Relaxed structures: amorphous SiO2/HfO2 with an oxide layer of 75% Sc and 25% Na

Each slab has the added oxide between SiO2 below and HfO2 above. Learned potentials melted, quenched and relaxed it. DFT then relaxed only its middle, for up to 12 steps.

A slab (Hf24Na2O106Sc6Si24), relaxed in r2SCAN:
162
Lattice="10.5 0 0 0 10.5 0 0 0 29" pbc="T T F"
O 4.485 0.013 5.024
O 4.401 7.62 5.086
O 4.502 2.638 5.57
Si 3.951 9.093 5.622
O 2.312 8.982 5.664
O 3.802 5.15 5.766
Si 5.057 1.201 6.021
O 6.688 1.162 6.186
O 2.048 3.235 6.398
Si 3.596 3.694 6.414
Si 4.222 6.594 6.367
O 0.42 6.954 6.801
Si 1.615 8.083 6.873
O 10.227 4.294 7.023
O 8.996 0.065 7.072
O 5.656 6.439 7.109
O 4.698 9.013 7.086
O 8.428 6.353 7.299
O 2.917 7.122 7.282
Si 7.608 0.792 7.502
O 4.47 0.941 7.538
Si 0.862 3.185 7.498
Si 9.959 5.845 7.539
O 0.477 1.61 7.681
O 0.916 9.347 7.674
Si 10.395 0.1 7.935
O 4.059 3.789 7.962
Si 6.963 6.134 8.001
Si 5.059 10.08 8.234
O 6.933 4.547 8.292
O 8.03 2.126 8.373
O 6.671 10.283 8.4
O 1.39 3.783 8.925
O 10.262 5.801 9.134
Si 7.111 3.218 9.169
O 5.759 2.338 9.272
O 6.857 7.104 9.321
Si 4.381 3.18 9.433
O 9.935 10.311 9.476
O 4.375 9.634 9.6
Si 0.833 4.892 9.94
O 3.312 2.173 10.079
O 1.887 10.094 10.232
O 4.787 4.317 10.52
O 2.071 5.823 10.457
Si 0.385 9.631 10.612
O 7.379 3.786 10.669
O 0.619 7.976 10.664
Si 3.322 9.614 10.802
Na 7.78 10.321 10.787
Si 6.903 7.429 10.967
O 0.153 4.202 11.217
Si 1.812 7.111 11.387
O 8.458 7.506 11.408
Si 6.112 4.491 11.482
O 3.114 8.118 11.481
O 1.301 1.819 11.625
Si 2.931 1.845 11.635
O 6.216 6.096 11.608
O 6.12 8.705 11.597
O 3.651 0.298 11.89
O 9.23 2.109 11.935
O 10.126 9.805 11.991
Si 0.152 2.844 12.118
O 7.033 0.919 12.634
Sc 9.865 7.951 12.635
O 3.475 2.909 12.658
O 1.151 6.672 12.815
O 6.069 3.946 12.977
Si 8.338 1.618 13.22
Na 4.876 7.105 13.225
Sc 5.534 10.266 13.396
O 0.308 3.333 13.661
O 9.385 0.639 14.074
O 8.193 2.814 14.302
O 8.795 7.67 14.335
O 1.89 1.341 14.423
Sc 0.907 5.158 14.444
O 4.391 0.863 14.55
O 6.535 6.188 14.457
Sc 3.54 2.689 14.621
O 4.371 8.864 14.638
Hf 6.823 4.152 14.817
O 0.486 9.055 14.804
O 6.949 9.829 14.824
O 2.416 4.394 15.293
Si 7.8 6.753 15.251
Sc 2.859 10.26 15.333
Hf 0.23 1.85 15.383
Hf 8.853 9.64 15.368
O 5.326 3.155 15.518
O 8.52 5.359 15.747
O 0.789 6.496 15.897
Si 0.761 8.101 16.115
Sc 5.592 9.057 16.19
O 0.079 3.672 16.393
O 7.405 7.784 16.438
O 9.282 0.778 16.529
O 1.483 0.952 16.777
O 2.159 8.626 16.765
O 9.87 8.463 16.945
O 5.818 5.175 17.139
O 4.287 0.03 17.247
O 3.393 2.909 17.203
O 7.547 3.072 17.187
Hf 1.837 4.471 17.384
Hf 5.415 3.312 17.564
O 7.099 9.918 17.618
Hf 8.988 4.491 17.656
O 2.884 5.97 18.034
O 5.015 8.037 17.962
Hf 2.799 1.161 18.238
Hf 8.277 1.184 18.19
Hf 8.361 8.202 18.338
O 7.854 6.033 18.456
Hf 2.927 7.871 18.627
O 0.097 5.218 18.657
O 6.317 1.6 18.93
Hf 5.708 6.208 18.933
O 9.434 2.614 18.96
O 1.767 3.224 19.076
Hf 5.652 9.925 19.101
O 4.79 4.333 19.246
O 9.12 10.017 19.168
O 1.248 8.069 19.515
O 1.452 0.617 19.672
O 6.769 8.252 19.729
O 3.73 9.845 19.708
O 3.968 1.921 19.835
O 9.306 7.466 20.01
O 3.926 7.176 20.318
Hf 0.339 2.203 20.439
Hf 3.088 3.904 20.555
Hf 0.024 5.821 20.776
Hf 10.418 9.191 20.753
Hf 5.684 2.212 20.934
O 6.403 5.911 20.872
O 6.556 0.124 20.995
O 2.011 5.495 21.14
Hf 2.915 0.404 21.375
O 10.105 3.828 21.421
O 10.063 0.66 21.517
O 2.163 2.332 21.547
Hf 7.777 7.447 21.456
O 4.796 3.956 21.649
O 7.584 2.535 21.712
O 1.629 9.459 21.678
O 0.543 7.37 21.926
Hf 2.634 7.527 21.93
O 8.719 9.126 22.073
O 4.631 1.146 22.198
O 8.84 5.869 22.162
Hf 8.353 0.784 22.633
O 3.751 9.26 22.63
Hf 5.671 9.711 22.612
Hf 5.438 5.669 22.672
Hf 8.477 3.911 22.847
O 6.236 7.739 22.782
O 3.684 6.4 23.174
O 6.823 4.67 23.646
O 6.911 0.092 23.802
O 9.075 2.256 23.751

A slab (Hf24Na2O106Sc6Si24), relaxed in r2SCAN:
162
Lattice="10.5 0 0 0 10.5 0 0 0 29" pbc="T T F"
O 0.985 2.749 5.492
O 1.237 5.369 5.619
O 4.037 5.784 5.69
O 2.299 7.861 5.844
O 2.121 0.061 5.866
O 10.129 0.573 5.867
O 9.185 4.072 6.075
Si 1.067 1.28 6.202
Si 0.334 4.105 6.19
O 6.572 4.59 6.178
Si 2.515 6.272 6.167
O 6.233 7.219 6.238
O 8.583 8.67 6.172
O 7.373 2.01 6.254
Si 5.492 5.781 6.504
Si 7.741 3.559 6.706
Si 1.964 9.177 6.741
O 6.373 9.893 6.711
Si 9.562 9.841 6.78
Si 7.108 8.425 6.871
Si 7.122 0.737 7.269
O 0.416 9.106 7.291
O 8.574 0.166 7.797
O 1.441 1.63 7.77
O 0.587 4.054 7.79
O 2.531 6.176 7.785
O 5.068 5.57 8.065
O 2.905 9.26 8.067
O 3.155 3.699 8.335
O 7.752 3.458 8.362
O 7.347 8.009 8.43
O 6.284 1.317 8.526
Si 1.657 3.068 8.507
Si 3.575 5.255 8.619
Si 6.91 2.544 9.383
O 9.545 7.213 9.57
Si 2.332 9.126 9.622
Si 7.973 7.473 9.784
O 1.57 7.723 9.897
O 1.276 10.286 9.982
O 1.375 2.96 10.089
O 5.981 3.668 10.131
O 3.573 5.365 10.238
O 7.277 6.067 10.157
O 7.825 1.88 10.534
Si 0.254 7.211 10.655
O 3.564 9.102 10.722
Si 6.715 4.854 11.021
O 7.791 8.58 10.988
Sc 1.203 1.335 11.109
O 0.471 5.757 11.28
Si 3.993 5.179 11.804
O 2.915 0.774 11.941
O 7.866 4.092 11.883
O 10.242 8.218 11.892
O 5.571 5.468 11.996
Si 7.647 2.466 12.052
Si 3.416 9.726 12.224
Si 8.705 8.456 12.34
Sc 1.372 4.536 12.405
O 3.483 3.771 12.518
O 3.124 6.3 12.559
O 6.211 2.183 12.653
O 0.769 2.634 12.78
O 8.802 1.734 12.887
O 8.042 7.095 12.98
O 4.777 10.061 13.055
Sc 4.492 1.555 13.241
O 2.495 8.878 13.274
Na 5.798 7.89 13.438
O 8.515 9.677 13.393
Si 8.936 0.619 14.062
O 9.614 5.172 14.11
Si 1.012 1.87 14.188
Si 8.342 6.126 14.248
O 0.072 0.567 14.297
O 2.587 1.574 14.328
O 1.913 5.062 14.385
Hf 2.622 7.163 14.364
O 7.029 5.211 14.556
Hf 3.148 3.555 15.104
O 4.695 2.196 15.3
O 4.225 7.664 15.317
O 8.202 1.152 15.374
O 0.94 2.952 15.412
O 4.605 4.889 15.376
Na 3.247 10.067 15.367
O 8.433 7.144 15.486
O 1.05 7.114 15.615
Sc 0.248 5.042 15.654
Si 6.128 4.878 15.854
O 6.59 3.601 16.789
O 2.917 3.472 17.079
O 9.751 3.49 17.104
O 6.321 6.024 17.078
Hf 8.27 2.013 17.213
O 2.718 8.716 17.215
O 2.956 0.921 17.273
O 10.022 0.946 17.356
O 6.391 1.016 17.397
Hf 4.665 2.068 17.373
O 10.04 5.979 17.374
O 2.825 6.144 17.409
Hf 8.246 7.286 17.421
Sc 4.422 7.44 17.4
Sc 1.153 2.197 17.543
Hf 1.151 7.46 17.709
O 9.752 8.547 17.741
O 6.916 8.658 17.723
O 4.767 3.574 18.772
Hf 2.942 4.785 18.831
Hf 2.915 10.03 18.801
O 1.158 3.638 18.942
Hf 9.851 4.606 18.858
Hf 6.427 4.723 18.851
O 4.624 8.9 18.85
Hf 6.279 10.127 18.86
Hf 10.104 10.164 18.879
O 8.058 3.472 18.993
O 8.202 0.546 19.219
O 8.116 6.123 19.202
O 1.228 8.907 19.196
O 1.218 0.933 19.293
O 4.621 0.914 19.283
O 1.178 6.134 19.347
O 4.709 6.069 19.27
O 9.925 10.205 20.949
O 2.913 4.954 20.957
O 6.422 4.959 20.953
O 9.919 4.958 20.96
O 2.915 10.202 20.956
O 6.424 10.206 20.953
O 6.42 2.23 21.146
O 9.918 2.233 21.147
O 6.427 7.482 21.144
O 2.917 2.226 21.156
O 2.927 7.479 21.152
O 9.93 7.48 21.152
Hf 1.166 1.112 21.439
Hf 4.67 1.115 21.441
Hf 8.172 1.114 21.435
Hf 1.176 6.363 21.446
Hf 4.676 6.366 21.439
Hf 8.176 6.365 21.44
Hf 2.918 3.698 22.541
Hf 6.421 3.7 22.535
Hf 9.919 3.699 22.541
Hf 2.928 8.948 22.541
Hf 6.429 8.948 22.536
Hf 9.929 8.951 22.537
O 1.17 4.987 22.918
O 4.669 4.99 22.907
O 8.167 4.991 22.913
O 1.171 10.237 22.91
O 4.673 10.239 22.909
O 8.181 10.239 22.904
O 1.164 2.546 22.968
O 8.168 2.549 22.963
O 4.672 2.55 22.966
O 1.181 7.795 22.973
O 4.683 7.798 22.968
O 8.176 7.798 22.965

A slab (Hf24Na2O106Sc6Si24), relaxed in r2SCAN:
162
Lattice="10.5 0 0 0 10.5 0 0 0 29" pbc="T T F"
O 5.09 1.649 5.488
O 2.459 2.173 5.504
O 3.092 10.142 5.471
O 7.808 2.2 5.753
O 2.63 7.328 5.778
Si 3.602 1.123 5.973
O 6.095 4.151 6.015
O 10.441 2.784 6.068
O 9.418 0.23 6.231
Si 6.279 2.517 6.205
O 2.141 4.635 6.161
O 0.182 6.115 6.223
Si 3.26 8.761 6.321
Si 1.507 3.139 6.4
Si 9.194 1.832 6.53
O 4.846 8.746 6.544
Si 1.749 6.162 6.554
O 8.343 5.433 6.66
O 9.32 8.074 6.788
Si 6.777 5.261 7.005
O 6.265 6.781 6.96
O 7.219 9.412 7.083
Si 9.443 6.507 7.159
Si 8.832 9.543 7.184
Si 6.088 8.315 7.451
O 3.617 1.126 7.604
O 6.202 2.205 7.804
O 2.619 8.9 7.799
O 1.699 2.822 7.995
O 8.988 1.961 8.154
O 1.749 6.509 8.161
O 6.53 4.688 8.505
Si 3.077 2.262 8.631
O 4.138 3.494 8.731
O 9.324 9.931 8.683
O 9.465 6.393 8.791
Si 5.746 3.326 8.882
Si 2.61 7.685 8.873
O 5.972 8.357 9.083
O 3.969 6.852 9.187
Si 9.055 0.894 9.386
Na 1.318 10.329 9.619
O 2.829 1.758 10.138
Si 5.142 7.368 10.137
O 2.025 8.397 10.142
O 7.67 0.737 10.186
O 6.192 2.865 10.348
O 10.213 1.289 10.412
Si 9.554 5.954 10.375
O 9.356 4.38 10.613
O 1.605 3.96 10.842
O 5.164 0.486 10.878
Si 6.482 1.425 10.996
O 5.532 6.01 11.011
O 0.529 6.328 11.01
Si 2.728 2.868 11.34
O 4.658 8.372 11.294
O 8.641 6.87 11.394
Sc 10.266 2.927 11.582
O 3.036 6.101 11.6
O 4.066 3.699 11.698
Si 1.597 5.388 11.715
Si 4.719 9.821 11.929
Si 4.429 5.32 12.023
Na 1.996 8.319 12.273
O 1.964 2.104 12.53
O 6.841 1.622 12.573
O 3.339 10.204 12.656
Si 8.395 6.798 13.016
O 5.867 9.781 13.061
O 1.414 4.935 13.229
O 9.396 3.039 13.267
O 7.262 5.677 13.273
O 8.185 8.342 13.519
O 4.498 5.411 13.618
Si 6.345 0.647 13.784
Hf 2.998 1.182 14.017
O 9.529 6.198 14.074
Hf 8.26 4.225 14.235
O 10.033 10.266 14.166
O 5.029 1.245 14.535
Si 8.658 9.497 14.521
Sc 2.851 5.04 14.661
O 7.473 0.118 14.805
O 3.276 3.029 14.858
O 6.941 2.997 15.056
O 2.035 0.196 15.316
O 1.828 6.585 15.591
Hf 5.082 2.956 15.926
Sc 10.35 6.092 15.97
Hf 0.155 0.069 16.104
O 9.043 4.437 16.104
O 8.974 9.118 16.091
O 3.674 4.753 16.665
O 9.104 1.363 16.893
O 3.94 1.681 17.147
O 6.246 4.281 17.073
O 1.002 9.011 17.064
O 6.484 1.519 17.205
O 1.146 4.788 17.236
O 6.398 8.749 17.234
Hf 7.955 3.091 17.281
O 1.235 1.418 17.385
O 3.581 8.363 17.397
Hf 2.726 6.548 17.46
Hf 7.65 10.237 17.461
Sc 2.771 10.249 17.63
Sc 2.539 3.167 17.692
O 9.852 6.693 17.918
O 9.393 10.028 18.619
O 9.379 3.379 18.69
O 4.248 6.439 18.784
Hf 5.259 8.339 18.754
Hf 0.17 8.519 18.814
Hf 5.265 1.529 18.901
Sc 10.46 1.529 18.907
Hf 5.572 4.94 18.876
Hf 0.072 4.965 18.886
O 4.194 3.334 19.007
O 4.28 10.252 18.968
O 1.537 6.732 19.203
O 6.823 3.147 19.283
O 1.381 3.263 19.334
O 6.682 6.659 19.327
O 1.494 10.09 19.323
O 6.809 10.368 19.294
O 0.338 1.463 20.941
O 0.334 4.958 20.942
O 0.336 8.46 20.943
O 5.588 1.458 20.953
O 5.583 4.953 20.955
O 5.585 8.449 20.955
O 2.867 1.457 21.137
O 8.116 1.456 21.147
O 2.863 4.962 21.139
O 2.865 8.46 21.139
O 8.11 4.953 21.155
O 8.114 8.455 21.15
Hf 1.75 3.209 21.421
Hf 6.999 3.203 21.442
Hf 1.749 6.71 21.423
Hf 6.999 6.704 21.441
Hf 1.75 10.21 21.423
Hf 7.002 10.205 21.437
Hf 4.333 1.456 22.534
Hf 9.591 1.456 22.532
Hf 4.332 4.957 22.536
Hf 9.591 4.954 22.534
Hf 4.332 8.456 22.536
Hf 9.589 8.456 22.533
O 0.386 3.209 22.899
O 5.629 3.203 22.914
O 0.385 6.707 22.9
O 5.63 6.702 22.914
O 0.384 10.211 22.898
O 5.628 10.206 22.904
O 3.187 3.208 22.95
O 8.444 3.203 22.967
O 3.186 6.71 22.955
O 8.445 6.707 22.963
O 3.186 10.208 22.958
O 8.443 10.207 22.963

A slab (Hf24Na2O106Sc6Si24), relaxed in r2SCAN:
162
Lattice="10.5 0 0 0 10.5 0 0 0 29" pbc="T T F"
O 4.387 8.602 5.438
O 2.157 7.042 5.578
O 7.006 9.18 5.603
O 1.742 9.541 5.656
O 4.971 0.527 5.848
O 9.665 8.575 5.865
Si 2.89 8.423 6.013
Si 5.517 9.542 6.154
O 5.868 2.868 6.292
O 2.182 4.626 6.317
O 10.315 5.756 6.257
O 10.125 0.453 6.385
O 7.888 6.806 6.361
Si 8.16 8.385 6.436
O 8.047 4.34 6.462
Si 0.329 9.527 6.475
O 3.144 2.26 6.601
Si 1.388 6 6.555
Si 4.702 1.822 6.759
O 0.4 2.81 6.776
Si 8.85 5.644 6.926
Si 1.938 3.24 7.08
Si 7.188 3.207 7.184
O 8.286 2.009 7.34
Si 9.874 1.693 7.357
O 3.113 8.473 7.63
O 5.635 9.435 7.768
O 8.072 8.752 8.031
O 0.643 9.047 8.013
O 1.496 6.551 8.086
O 4.987 1.571 8.352
O 8.966 5.626 8.55
Si 1.843 8.073 8.554
O 1.97 3.516 8.665
O 6.578 3.609 8.654
O 10.328 1.296 8.842
Si 6.776 9.222 8.895
Si 5.412 2.807 9.389
O 4.34 4.033 9.351
O 8.881 3.281 9.712
O 7.43 10.425 9.709
Si 2.883 3.756 9.941
Si 8.764 4.878 10.035
O 2.608 8.279 10.017
O 5.673 8.448 9.953
Si 9.796 2.061 10.203
O 3.956 10.484 10.514
Si 4.141 8.89 10.551
O 3.024 2.394 10.796
O 2.421 5.066 10.762
O 5.844 2.523 10.89
O 7.419 5.21 10.871
O 0.481 2.714 11.062
O 10.029 5.146 11.097
O 8.964 1.164 11.34
Si 7.832 10.442 11.278
Na 0.503 9.06 11.408
Na 7.021 7.338 11.515
Si 3.184 0.995 11.556
O 8.639 9.135 11.801
O 1.786 0.318 12.006
O 6.481 0.144 12.083
Si 0.163 3.969 12.075
Sc 6.186 4.055 12.107
O 4.297 8.414 12.087
Si 2.776 5.104 12.369
O 4.285 4.623 12.537
O 1.527 4.198 12.933
O 3.915 1.166 13.02
O 2.377 6.549 12.992
O 9.599 3.445 13.148
O 7.051 2.57 13.438
O 0.222 8.002 13.464
O 7.238 7.675 13.701
Si 4.238 8.476 13.712
Hf 5.811 0.831 13.814
Hf 9.002 1.696 13.891
O 10.342 0.211 14.034
Sc 1.847 0.3 14.037
O 6.624 5.144 13.971
Hf 8.877 8.877 13.97
Si 1.589 7.446 14.079
O 2.637 8.788 14.121
O 4.738 7.04 14.226
O 7.765 0.09 14.336
Si 6.303 6.649 14.532
O 5.035 9.625 14.476
Sc 7.032 3.627 15.223
O 5.662 2.12 15.565
O 1.633 6.903 15.598
O 9.054 7.863 15.616
O 8.698 2.491 15.682
O 2.009 1.277 15.753
O 6.399 6.586 16.133
O 7.007 3.747 17.327
O 3.639 3.415 17.44
Hf 2.118 1.989 17.511
Hf 5.386 2.241 17.519
Hf 1.726 7.361 17.527
Hf 8.986 7.67 17.513
O 0.29 8.738 17.478
O 7.269 8.929 17.487
O 0.319 3.044 17.624
O 3.642 8.226 17.568
Sc 8.781 2.308 17.712
Sc 5.747 7.523 17.739
O 4.126 0.779 17.882
O 10.336 6.148 17.918
O 6.925 1.293 18.3
O 7.635 6.496 18.509
O 9.252 0.618 18.645
O 2.143 5.739 18.67
O 1.861 0.506 18.809
O 5.189 5.862 18.826
Hf 0.343 4.522 18.969
Hf 3.566 9.683 18.982
Hf 3.689 4.579 19.093
Hf 7.005 4.782 19.054
Sc 0.245 9.883 19.127
Hf 7.455 10.046 19.066
O 8.896 3.717 19.385
O 5.409 3.338 19.506
O 1.938 8.508 19.539
O 8.986 8.674 19.532
O 5.49 8.961 19.468
O 2 3.347 19.573
O 0.198 4.595 21.177
O 3.699 4.596 21.179
O 7.201 4.592 21.178
O 0.207 9.846 21.173
O 3.706 9.841 21.174
O 7.2 9.844 21.176
O 0.199 2.07 21.371
O 3.702 2.067 21.364
O 7.197 2.067 21.369
O 0.196 7.318 21.372
O 3.7 7.316 21.375
O 7.204 7.314 21.366
Hf 1.95 3.185 21.657
Hf 5.449 3.187 21.659
Hf 8.948 3.184 21.66
Hf 1.949 8.432 21.657
Hf 5.453 8.432 21.658
Hf 8.949 8.434 21.657
Hf 0.201 0.597 22.758
Hf 3.702 0.597 22.756
Hf 7.199 0.599 22.76
Hf 0.195 5.847 22.763
Hf 3.697 5.846 22.764
Hf 7.2 5.848 22.761
O 1.947 4.551 23.133
O 5.446 4.554 23.134
O 8.947 4.554 23.133
O 1.954 9.801 23.128
O 5.453 9.804 23.131
O 8.954 9.807 23.125
O 1.954 1.743 23.181
O 5.447 1.748 23.187
O 8.948 1.747 23.186
O 1.943 6.993 23.187
O 5.452 6.996 23.185
O 8.946 6.999 23.192

A slab (Hf24Na2O106Sc6Si24), relaxed in r2SCAN:
162
Lattice="10.5 0 0 0 10.5 0 0 0 28" pbc="T T F"
O 2.104 0.169 5.122
O 1.002 2.716 5.06
O 2.278 7.878 5.081
O 9.487 4.816 5.177
O 1.642 5.239 5.189
O 3.65 2.209 5.325
O 10.461 9.365 5.384
Si 0.465 4.179 5.602
Si 2.14 1.703 5.675
Si 1.547 9.244 5.663
O 7.857 9.764 5.731
O 6.905 5.936 5.825
O 4.192 6.049 5.767
Si 2.596 6.413 5.787
O 9.032 7.354 5.768
O 5.622 3.816 5.924
Si 8.516 5.862 6.038
O 6.033 1.217 6.097
Si 9.152 8.893 6.196
Si 4.952 2.414 6.272
Si 5.515 5.344 6.44
Si 6.982 0.121 6.799
O 0.287 3.91 7.192
O 2.01 1.713 7.311
O 2.138 6.531 7.341
O 1.738 9.137 7.267
O 8.753 5.523 7.602
O 6.092 9.52 7.629
O 8.085 0.843 7.782
O 4.447 2.524 7.823
O 9.304 9.105 7.831
O 5.449 5.414 8.075
O 3.814 0.083 8.19
Si 2.284 7.912 8.164
Si 9.769 4.477 8.292
Si 3.244 1.565 8.353
O 3.886 8.082 8.412
Si 4.805 9.402 8.6
Si 8.816 10.347 8.807
O 8.954 3.303 9.033
O 10.058 0.518 9.525
O 0.025 5.307 9.54
Si 5.645 5.192 9.686
O 1.723 7.793 9.684
O 2.946 1.931 9.865
O 7.274 5.054 10.014
O 7.779 9.938 9.953
O 5.332 9.127 10.084
Si 8.174 3.736 10.401
O 5.01 3.826 10.362
O 5.073 6.443 10.491
Sc 10.424 7.508 10.649
O 7.196 2.64 11.002
Sc 3.671 7.925 11.013
Si 6.767 9.213 10.992
Si 0.284 4.72 11.12
Si 10.191 0.31 11.159
O 1.488 3.675 11.158
Si 2.211 2.197 11.278
O 7.393 7.763 11.266
O 1.065 1.102 11.403
O 10.266 9.204 11.362
O 9.336 4.088 11.491
Si 5.825 3.253 11.701
O 3.379 9.636 11.821
O 0.495 6.093 11.946
O 9.215 1.144 12.091
O 6.186 10.011 12.232
Sc 6.286 6.519 12.449
O 5.354 2.024 12.596
O 6.116 4.541 12.637
O 2.952 1.998 12.665
O 4.332 7.132 12.777
Hf 4.28 0.292 13.074
Na 7.385 1.184 13.236
Sc 0.07 1.876 13.467
O 0.586 0.108 13.848
O 2.073 7.704 14.018
O 7.066 7.483 14.066
Na 4.123 3.517 14.153
O 0.427 3.789 14.177
O 2.844 5.377 14.235
Si 3.465 6.875 14.155
O 8.104 9.841 14.598
Hf 0.822 5.746 14.664
O 5.524 9.89 14.661
Si 6.782 8.885 14.83
O 3.101 10.469 14.839
O 9.17 1.805 15.04
O 10.332 7.587 15.002
Hf 1.157 9.251 15.058
O 4.356 7.326 15.379
O 9.286 5.246 15.565
Si 8.756 0.358 15.726
O 5.109 2.078 15.771
Sc 8.684 7.045 15.926
Hf 10.116 3.428 16.241
Hf 4.421 0.237 16.306
O 10.06 10.092 16.296
O 6.799 8.282 16.392
O 1.139 5.194 16.572
O 1.115 2.207 16.687
O 5.47 5.074 16.725
O 7.545 0.51 16.796
O 1.744 8.943 16.97
Hf 5.166 6.949 17.196
Hf 4.958 3.287 17.396
O 8.893 2.903 17.628
O 4.447 9.106 17.556
O 8.962 7.891 17.744
O 3.74 1.337 17.824
O 3.236 3.854 18.192
Sc 10.392 9.226 18.166
O 3.478 6.744 18.251
Hf 1.977 2.013 18.434
Hf 1.894 5.376 18.461
Hf 7.361 9.005 18.48
Hf 7.787 1.617 18.603
Hf 2.778 8.654 18.607
O 6.273 3.075 18.791
O 6.249 7.354 18.89
O 8.948 10.397 18.896
O 1.351 0.05 18.984
O 6.294 0.143 19.011
O 0.876 3.698 19.028
O 1.097 7.305 18.975
O 2.28 1.882 20.639
O 7.527 1.878 20.627
O 2.283 5.379 20.645
O 7.53 5.385 20.629
O 2.28 8.875 20.639
O 7.528 8.876 20.633
O 5 1.87 20.827
O 10.255 1.88 20.828
O 5.005 5.373 20.836
O 10.256 5.377 20.833
O 5.003 8.871 20.833
O 10.255 8.878 20.827
Hf 0.871 0.127 21.118
Hf 6.117 0.123 21.116
Hf 0.873 3.628 21.127
Hf 6.116 3.622 21.111
Hf 0.874 7.128 21.124
Hf 6.122 7.123 21.121
Hf 3.536 1.869 22.224
Hf 8.783 1.877 22.212
Hf 3.539 5.37 22.229
Hf 8.783 5.377 22.216
Hf 3.536 8.869 22.224
Hf 8.786 8.877 22.215
O 2.244 0.127 22.59
O 4.687 0.119 22.649
O 7.492 0.133 22.585
O 9.933 0.127 22.641
O 2.244 3.622 22.602
O 4.687 3.617 22.646
O 7.491 3.629 22.578
O 9.931 3.626 22.648
O 2.244 7.129 22.601
O 7.493 7.128 22.595
O 9.933 7.129 22.642
O 4.687 7.119 22.651

A slab (Hf24Na2O106Sc6Si24), relaxed in r2SCAN:
162
Lattice="10.5 0 0 0 10.5 0 0 0 28" pbc="T T F"
O 3.56 4.599 5.039
O 1.228 3.155 5.242
O 6.222 5.467 5.293
O 5.62 2.829 5.365
O 1.014 5.761 5.391
O 0.452 0.403 5.636
O 6.392 0.08 5.75
Si 5.069 4.354 5.685
Si 2.032 4.522 5.69
O 8.871 6.285 5.706
O 6.923 8.059 5.814
O 0.21 8.219 5.896
Si 7.275 6.494 6.048
Si 0.953 1.858 6.202
Si 10.4 6.647 6.193
Si 6.131 1.59 6.317
Si 7.186 9.444 6.629
Si 10.399 9.663 6.569
O 8.786 9.761 6.739
O 2.431 1.623 6.812
O 7.603 1.926 6.876
O 10.278 2.245 7.257
O 4.848 4.446 7.292
O 2.263 4.556 7.302
O 5.017 1.381 7.47
O 8.531 4.134 7.632
O 7.056 6.276 7.639
Si 8.781 2.547 7.764
O 0.083 6.417 7.803
Si 3.51 1.493 8.004
O 0.661 9.747 8.014
O 6.623 9.384 8.164
Si 3.548 4.322 8.261
Si 7.683 5.137 8.57
O 3.064 0.186 8.813
O 3.448 2.837 8.909
Si 1.726 9.872 9.218
O 8.744 2.144 9.337
O 3.605 5.404 9.446
Si 10.283 6.338 9.395
O 6.527 4.457 9.456
O 8.767 5.677 9.64
Si 6.742 9.248 9.757
O 2.119 8.511 10.04
O 0.691 5.216 10.182
O 10.082 7.663 10.236
O 7.704 10.45 10.244
O 5.247 9.569 10.323
O 7.241 7.874 10.363
O 1.246 0.119 10.635
Si 7.893 1.484 10.587
O 6.46 2.271 10.788
Na 0.339 2.176 10.992
Si 6.358 3.91 10.978
Si 3.899 5.75 11.008
O 4.624 7.165 11.171
O 4.94 4.573 11.533
Sc 8.581 7.016 11.507
Si 1.858 9.295 11.507
Si 4.772 8.697 11.599
Si 1.014 5.295 11.803
O 8.778 1.61 11.925
O 2.537 5.859 11.861
O 7.483 4.396 12.005
O 3.383 9.42 12.094
O 1.098 3.774 12.364
O 10.409 6.211 12.563
O 0.855 8.995 12.688
O 5.862 9.024 12.765
Na 4.797 0.742 12.916
O 8.66 8.74 12.934
O 7.186 6.78 13.221
Sc 9.698 0.148 13.529
Sc 7.817 2.743 13.506
O 5.877 2.907 13.527
O 0.506 1.604 13.576
Si 7.154 8.364 13.555
Sc 6.025 5.122 13.739
Si 1.363 2.955 13.825
O 4.461 6.324 13.947
O 2.928 2.652 14.066
Sc 0.136 7.71 14.06
O 8.159 0.951 14.494
O 7.768 4.341 14.725
O 0.695 3.937 14.937
O 1.444 6.71 15.04
Sc 4.655 2.565 15.099
O 7.113 8.859 15.063
O 3.392 9.018 15.092
O 5.279 0.558 15.186
O 10.437 9.486 15.189
Hf 3.509 7.127 15.388
O 5.215 4.438 15.836
Hf 7.155 0.017 16.145
Hf 0.647 5.111 16.506
Hf 3.785 10.332 16.532
Hf 7.436 4.102 16.645
O 6.797 2.188 16.658
O 9.391 6.2 16.674
Si 0.27 10.046 16.711
O 1.679 0.408 16.833
O 5.209 6.977 16.807
O 3.85 1.938 16.856
O 9.388 0.446 17.017
O 2.586 5.984 17.056
O 9.153 3.574 17.44
O 5.616 10.054 17.508
O 1.312 3.66 17.645
Hf 4.483 5.074 17.716
O 0.381 8.731 17.725
O 7.742 8.805 17.667
O 3.415 8.778 17.821
O 6.219 4.146 18.264
Hf 9.114 7.4 18.261
Hf 5.879 8.088 18.32
Hf 2.268 2.147 18.376
Hf 9.19 1.905 18.454
Hf 5.491 2.144 18.462
Hf 2.155 7.473 18.534
O 3.82 3.543 18.752
O 0.414 6.406 18.904
O 7.345 6.616 18.897
O 3.907 0.944 19.042
O 0.471 1.271 19.025
O 7.363 1.26 18.991
O 4.001 6.527 19.053
O 2.157 2.37 20.606
O 5.66 2.373 20.603
O 9.151 2.376 20.607
O 2.173 7.619 20.599
O 5.666 7.622 20.599
O 9.159 7.624 20.606
O 2.165 5.092 20.799
O 5.665 5.094 20.801
O 9.165 5.097 20.809
O 2.162 10.344 20.795
O 5.666 10.347 20.794
O 9.164 10.346 20.797
Hf 0.413 0.96 21.088
Hf 3.913 0.961 21.084
Hf 7.413 0.965 21.086
Hf 0.417 6.207 21.089
Hf 3.917 6.21 21.085
Hf 7.414 6.213 21.091
Hf 2.163 3.623 22.191
Hf 5.662 3.624 22.191
Hf 9.161 3.624 22.196
Hf 2.167 8.872 22.184
Hf 5.666 8.875 22.183
Hf 9.165 8.876 22.189
O 0.407 2.328 22.562
O 3.912 2.33 22.558
O 7.406 2.331 22.564
O 0.417 4.769 22.621
O 3.911 4.773 22.617
O 7.412 4.774 22.621
O 0.422 7.578 22.555
O 3.921 7.58 22.557
O 7.411 7.582 22.563
O 0.415 10.019 22.614
O 3.914 10.023 22.609
O 7.416 10.025 22.611
